Orthorhombic Fe6AlSi5 from first principles

The starting structure is a guess, made by putting other elements into another crystal's structure, and relaxing or resizing it with learned potentials.

PBEsol: plane-wave DFT (GPAW), gave the structure
HSE06: hybrid DFT (VASP), at the PBEsol geometry
PET-OMat-S: machine-learned potential, relaxed for itself
r2SCAN: meta-GGA DFT (VASP), at the PBEsol geometry

Computing times, on virtual CPUs of a shared Intel Xeon server
Method | k-points | One run
PBEsol (GPAW) | 8×8×8 | 2.4 min on 8 CPUs
r2SCAN (VASP) | 8×8×8 | not given
MS-PBEl (VASP) | 8×8×8 | not given
HSE06 (VASP) | 8×8×8 | not given
PET-OMat-S | n/a | under 1 s on 1 CPU
One run is the wall time to compute the 12-atom cell from scratch, at fixed geometry with those k-points, plus any analysis of its bands, orbitals and charges, which differs between methods. HSE06 (VASP) takes its exact exchange from every second k-point along each axis.

The properties listed below are for a state with no moment on Fe. HSE06 tends to make a metal's bands too wide and its moments too large, so a GGA is often nearer to measurement. The density of states is a broadened average over interpolated bands, and can be 20% or more from the value at the Fermi level itself.

Property | Method and value
Formation energy (eV/atom) | PBEsol gives −0.606, PET-OMat-S gives −0.508
Volume per atom (Å³) | PBEsol gives 10.45, PET-OMat-S gives 10.61
Bulk modulus (GPa) | PET-OMat-S gives 231
Density of states within 0.4 eV of E_F (states/eV per atom) | PBEsol gives 0.38, HSE06 gives 0.11, r2SCAN gives 0.24

It has no band gap in PBEsol, and the states at the Fermi level are mainly Fe d. It has none in HSE06 either.

At 0 K, PET-OMat-S finds no imaginary vibration in a supercell of 24 atoms.

The crystal is orthorhombic (Immm). Its primitive cell in extended XYZ format, in Å:
12
Lattice="-3.8958 0 0 0 5.5114 0 1.9479 -2.7557 -5.8417" pbc="T T T"
Al -1.948 0 0
Si -1.948 2.756 0
Si -1.948 2.756 -3.936
Si 0 0 -1.905
Si 0 2.756 -1.957
Si -1.948 0 -3.884
Fe 0 1.426 0
Fe 0 4.085 0
Fe -1.948 4.108 -1.987
Fe 0 -1.352 -3.854
Fe -1.948 1.404 -1.987
Fe 0 1.352 -3.854